Relaxed crystal structures

Rb2TiF6 (P-3m1), relaxed in r2SCAN:
{"group": "P-3m1", "cell": {"a": 5.909, "c": 4.763}, "sites": [["Rb", "2d", "1/3", "2/3", 0.2991], ["Ti", "1a", 0, 0, 0], ["F", "6i", 0.1521, 0.8479, 0.7801]]}

Na2HfF6 (P21/c), relaxed in r2SCAN:
{"group": "P2_1/c", "cell": {"a": 5.532, "b": 5.355, "c": 15.944, "beta": 95.25}, "sites": [["Hf", "4e", 0.1748, 0.0481, 0.0987], ["Na", "4e", 0.6718, 0.495, 0.0922], ["Na", "4e", 0.7553, 1.0337, 0.2525], ["F", "4e", 0.872, 0.1759, 1.0123], ["F", "4e", 0.3497, 0.2674, 0.0228], ["F", "4e", 0.3918, 0.7623, 0.1358], ["F", "4e", 0.4308, 0.2145, 0.182], ["F", "4e", -0.0194, 0.2859, 0.1668], ["F", "4e", -0.0664, 0.8146, 0.1476]]}

Na2HfF6 (P-31m), relaxed in r2SCAN:
{"group": "P-31m", "cell": {"a": 5.448, "c": 4.798}, "sites": [["Hf", "1a", 0, 0, 0], ["Na", "2d", "1/3", "2/3", 0.5], ["F", "6k", 0.3016, 0, 0.241]]}

Na2HfF6 (P-31m), relaxed in PBE0:
{"group": "P-31m", "cell": {"a": 5.504, "c": 4.848}, "sites": [["Hf", "1a", 0, 0, 0], ["Na", "2d", "1/3", "2/3", 0.5], ["F", "6k", 0.2982, 0, 0.2397]]}

Na2PbF6 (P-31m), relaxed in r2SCAN:
{"group": "P-31m", "cell": {"a": 5.526, "c": 4.833}, "sites": [["Pb", "1a", 0, 0, 0], ["Na", "2d", "1/3", "2/3", 0.5], ["F", "6k", 0.3089, 0, 0.2457]]}

Na2PtF6 (P321), relaxed in r2SCAN:
{"group": "P321", "cell": {"a": 9.304, "c": 5.105}, "sites": [["Na", "3e", 0.3676, 0, 0], ["Na", "3f", 0.7013, 0, 0.5], ["Pt", "1a", 0, 0, 0], ["Pt", "2d", "1/3", "2/3", 0.5028], ["F", "6g", 0.1065, 0.905, 0.7913], ["F", "6g", 0.4153, 0.5501, 0.7175], ["F", "6g", 0.2461, 0.779, 0.2886]]}

Na2HfF6 (P42/mnm), relaxed in r2SCAN:
{"group": "P4_2/mnm", "cell": {"a": 5.074, "c": 10.127}, "sites": [["Hf", "2a", 0, 0, 0], ["Na", "4e", 0, 0, 0.3363], ["F", "4f", 0.2798, 0.2798, 0], ["F", "8j", 0.312, 0.312, 0.3534]]}

Na2HfF6 (P321), relaxed in r2SCAN:
{"group": "P321", "cell": {"a": 9.443, "c": 5.106}, "sites": [["Na", "3e", 0.3703, 0, 0], ["Na", "3f", 0.7062, 0, 0.5], ["Hf", "1a", 0, 0, 0], ["Hf", "2d", "1/3", "2/3", 0.498], ["F", "6g", 0.1158, 0.9146, 0.7787], ["F", "6g", 0.4134, 0.5453, 0.7186], ["F", "6g", 0.2401, 0.7761, 0.2776]]}
